Relaxed point defects in Ta2C (P-3m1)

Each is one defect in a periodic cell, named by the atoms that it adds and removes. Nearby atoms may have rearranged, and its site needn't be the most stable one. Unless it was free, the lattice is the bulk crystal's, which may come from another functional.

One interstitial He atom (C18HeTa36), relaxed in r2SCAN with the lattice free:
55
Lattice="-4.6739 -8.0955 0 0 16.191 0 0 26.985 -9.9109" pbc="T T T"
Ta -3.116 23.386 -8.689
Ta -1.557 26.086 -8.689
Ta -3.116 28.773 -8.677
Ta -0.101 28.842 -8.736
Ta -1.549 31.488 -8.677
Ta -3.116 34.065 -8.736
Ta -0.001 34.181 -8.689
Ta -1.457 36.938 -8.736
Ta -0.009 39.583 -8.677
He -3.116 19.789 -7.965
Ta -3.116 14.392 -6.233
Ta -4.668 17.095 -6.232
Ta -1.564 17.095 -6.232
Ta -0.007 19.792 -6.232
Ta -4.673 22.48 -6.232
Ta -1.559 22.48 -6.232
Ta -3.116 25.186 -6.238
Ta -1.551 27.888 -6.232
Ta -3.116 19.789 -6.08
C -3.116 10.796 -4.986
C -4.672 13.493 -4.98
C -1.56 13.493 -4.98
C -3.116 16.189 -4.98
C -0.002 16.19 -4.986
C -1.556 24.286 -4.986
C -1.547 18.883 -4.94
C -3.116 21.601 -4.94
C -0.011 26.978 -4.94
Ta -3.116 7.201 -3.727
Ta -4.67 9.892 -3.727
Ta -1.562 9.892 -3.727
Ta -3.116 12.593 -3.733
Ta -0.013 12.6 -3.709
Ta -1.558 15.291 -3.733
Ta -3.116 17.975 -3.709
Ta -1.545 20.696 -3.709
Ta 0 23.387 -3.733
Ta -4.667 -4.493 -1.285
Ta -3.116 -1.799 -1.279
Ta -4.673 0.891 -1.285
Ta -1.559 0.891 -1.285
Ta -3.116 3.598 -1.266
Ta -1.55 6.3 -1.285
Ta -3.116 8.995 -1.273
Ta -1.565 11.698 -1.285
Ta -0.008 14.395 -1.285
C -4.653 2.711 -0.051
C -1.579 2.711 -0.051
C -3.116 5.373 -0.051
C -4.673 -2.698 -0.03
C -3.116 -0.001 -0.03
C -4.669 8.098 -0.018
C -1.563 8.098 -0.018
C -3.116 10.788 -0.018
C -1.558 13.493 -0.03
